Relaxed structures: R-3m RbNdS2(10-14) on P-4m2 HgCdTe2(112) [zincblende (110)]

3 cells of RbNdS2(10-14) on 2 of HgCdTe2(112), with [20-2-1] along [11-1]; the film is strained by +3.6% and +2.2% in the plane and −1.1% along its normal. The learned potential PET-MAD placed the film on the substrate, for up to three pairs of terminations. DFT then relaxed up to 6 Å on each side of the interface, with the rest of the substrate held and the rest of the film rigid, and the same atoms of each slab alone.

The interface (20 Cd, 20 Hg, 18 Nd, 18 Rb, 36 S and 40 Te atoms), relaxed in r2SCAN+rVV10:
152
Lattice="0 9.2441 0 -13.0359 0 0 0 0 53.76" pbc="T T F"
Te -8.264 6.883 7.031
Te -1.746 6.883 7.031
Te -8.312 2.278 7.076
Te -1.794 2.278 7.076
Cd -6.957 4.57 7.877
Cd -0.439 4.57 7.877
Hg -6.967 9.223 7.85
Hg -0.449 9.223 7.85
Cd -9.721 2.249 9.516
Cd -3.203 2.249 9.516
Hg -9.629 6.884 9.471
Hg -3.111 6.884 9.471
Te -11.333 4.575 9.629
Te -4.815 4.575 9.629
Te -11.357 9.176 9.626
Te -4.839 9.176 9.626
Te -8.147 2.227 11.893
Te -1.629 2.227 11.893
Hg -6.518 4.543 11.898
Hg 0 4.543 11.898
Te -8.147 6.859 11.903
Te -1.629 6.859 11.903
Cd -6.518 9.165 11.898
Cd 0 9.165 11.898
Hg -9.777 2.245 14.209
Hg -3.259 2.245 14.209
Te -11.406 4.561 14.214
Te -4.888 4.561 14.214
Cd -9.777 6.867 14.209
Cd -3.259 6.867 14.209
Te -11.406 9.173 14.204
Te -4.888 9.173 14.204
Te -8.147 2.263 16.525
Te -1.629 2.263 16.525
Cd -6.518 4.569 16.52
Cd 0 4.569 16.52
Te -8.147 6.875 16.515
Te -1.629 6.875 16.515
Hg -6.518 9.191 16.52
Hg 0 9.191 16.52
Cd -9.777 2.272 18.831
Cd -3.259 2.272 18.831
Te -11.406 4.578 18.826
Te -4.888 4.578 18.826
Hg -9.777 6.894 18.831
Hg -3.259 6.894 18.831
Te -11.406 9.21 18.836
Te -4.888 9.21 18.836
Te -8.147 2.28 21.137
Te -1.629 2.28 21.137
Hg -6.518 4.596 21.142
Hg 0 4.596 21.142
Te -8.147 6.912 21.147
Te -1.629 6.912 21.147
Cd -6.518 9.218 21.142
Cd 0 9.218 21.142
Te -11.406 9.226 23.448
Te -4.888 9.226 23.448
Hg -9.777 2.298 23.453
Hg -3.259 2.298 23.453
Te -11.406 4.614 23.458
Te -4.888 4.614 23.458
Cd -9.777 6.92 23.453
Cd -3.259 6.92 23.453
Hg -0.136 0.046 25.644
Te -7.923 6.936 25.643
Cd -0.024 4.551 25.718
Te -1.629 6.874 25.717
Hg -6.498 0.262 25.751
Te -1.706 2.323 25.826
Cd -6.525 4.417 25.761
Te -8.373 2.292 25.998
Hg -10.09 6.903 27.282
Hg -3.822 6.788 27.487
Te -11.495 4.653 28.019
Te -11.685 9.036 28.025
Te -4.882 0 28.119
Te -4.974 4.374 28.104
Cd -10.243 2.174 28.335
Cd -3.031 2.204 28.352
S -1.818 2.022 30.634
Rb -8.109 4.844 30.722
S -10.269 2.062 30.941
Nd -12.558 0.101 31.204
S -6.07 2.041 31.24
Rb -12.688 4.877 31.205
Nd -4.004 0.171 31.313
Rb -3.861 4.87 31.28
Nd -8.133 0.191 31.419
S -10.369 7.521 31.431
S -1.715 7.541 31.42
S -6.085 7.458 31.489
S -12.564 0.155 34.001
S -8.232 0.103 34.138
S -3.872 0.108 34.104
Rb -1.727 2.815 34.181
Rb -10.355 2.855 34.184
Nd -10.394 7.384 34.236
Nd -1.703 7.44 34.248
Rb -6.069 2.827 34.307
Nd -6.051 7.373 34.281
S -12.582 5.493 34.441
S -8.228 5.486 34.431
S -3.854 5.494 34.459
S -10.394 7.377 37.112
S -6.049 7.377 37.112
S -1.704 7.377 37.112
Rb -12.568 0.827 37.296
Rb -8.222 0.827 37.296
Rb -3.877 0.827 37.296
Nd -12.567 5.449 37.297
Nd -8.221 5.449 37.297
Nd -3.876 5.449 37.297
S -10.394 3.52 37.481
S -6.049 3.52 37.481
S -1.704 3.52 37.481
S -12.567 5.388 40.147
S -8.222 5.388 40.147
S -3.877 5.388 40.147
Nd -10.394 3.459 40.332
Nd -6.049 3.459 40.332
Nd -1.703 3.459 40.332
Rb -10.395 8.082 40.331
Rb -6.05 8.082 40.331
Rb -1.704 8.082 40.331
S -12.567 1.531 40.516
S -8.222 1.531 40.516
S -3.877 1.531 40.516
S -10.398 3.37 43.269
S -6.053 3.37 43.269
S -1.708 3.37 43.269
Nd -12.569 1.439 43.445
Nd -8.224 1.439 43.445
Nd -3.879 1.439 43.445
Rb -12.568 5.994 43.415
Rb -8.223 5.994 43.415
Rb -3.877 5.994 43.415
S -10.396 8.669 43.547
S -6.05 8.669 43.547
S -1.705 8.669 43.547
S -12.567 1.219 46.302
S -8.222 1.219 46.302
S -3.877 1.219 46.302
Nd -10.396 8.453 46.327
Nd -6.051 8.453 46.327
Nd -1.705 8.453 46.327
Rb -10.392 3.935 46.615
Rb -6.046 3.935 46.615
Rb -1.701 3.935 46.615
S -12.566 6.647 46.626
S -8.22 6.647 46.626
S -3.875 6.647 46.626

The strained slab of R-3m RbNdS2(10-14) alone (18 Nd, 18 Rb and 36 S atoms), relaxed in r2SCAN+rVV10:
72
Lattice="0 9.2441 0 -13.0359 0 0 0 0 28.8" pbc="T T F"
Rb -12.559 4.768 6.628
Rb -8.212 4.769 6.628
Rb -3.867 4.769 6.628
S -10.386 1.986 6.675
S -6.04 1.986 6.675
S -1.695 1.986 6.675
Nd -12.558 0.208 7.02
Nd -8.213 0.208 7.02
Nd -3.868 0.208 7.02
S -10.386 7.477 6.997
S -6.04 7.477 6.997
S -1.695 7.477 6.997
S -12.558 0.009 9.729
S -8.213 0.009 9.729
S -3.867 0.009 9.729
Rb -10.384 2.74 9.843
Rb -6.041 2.74 9.843
Rb -1.693 2.741 9.843
Nd -10.385 7.275 9.82
Nd -6.039 7.275 9.82
Nd -1.694 7.275 9.82
S -12.558 5.381 10
S -8.212 5.381 9.999
S -3.867 5.381 9.999
S -10.385 7.235 12.697
S -6.039 7.235 12.697
S -1.694 7.235 12.697
Rb -12.558 0.685 12.881
Rb -8.212 0.685 12.881
Rb -3.867 0.685 12.881
Nd -12.557 5.306 12.881
Nd -8.211 5.306 12.881
Nd -3.866 5.306 12.881
S -10.385 3.378 13.066
S -6.039 3.378 13.066
S -1.694 3.378 13.066
S -12.557 5.246 15.732
S -8.212 5.246 15.732
S -3.867 5.246 15.732
Nd -10.384 3.317 15.916
Nd -6.039 3.317 15.916
Nd -1.694 3.317 15.916
Rb -10.385 7.94 15.916
Rb -6.04 7.94 15.916
Rb -1.694 7.94 15.916
S -12.557 1.389 16.101
S -8.212 1.389 16.101
S -3.867 1.389 16.101
S -10.389 3.227 18.854
S -6.043 3.227 18.854
S -1.698 3.227 18.854
Nd -12.559 1.297 19.03
Nd -8.214 1.297 19.03
Nd -3.869 1.297 19.03
Rb -12.558 5.852 19
Rb -8.213 5.852 19
Rb -3.867 5.852 19
S -10.386 8.527 19.132
S -6.041 8.527 19.132
S -1.695 8.527 19.132
S -12.557 1.076 21.887
S -8.212 1.076 21.887
S -3.867 1.076 21.887
Nd -10.386 8.311 21.912
Nd -6.041 8.311 21.912
Nd -1.696 8.311 21.912
Rb -10.382 3.792 22.2
Rb -6.036 3.792 22.2
Rb -1.691 3.792 22.2
S -12.556 6.505 22.211
S -8.21 6.505 22.211
S -3.865 6.505 22.211
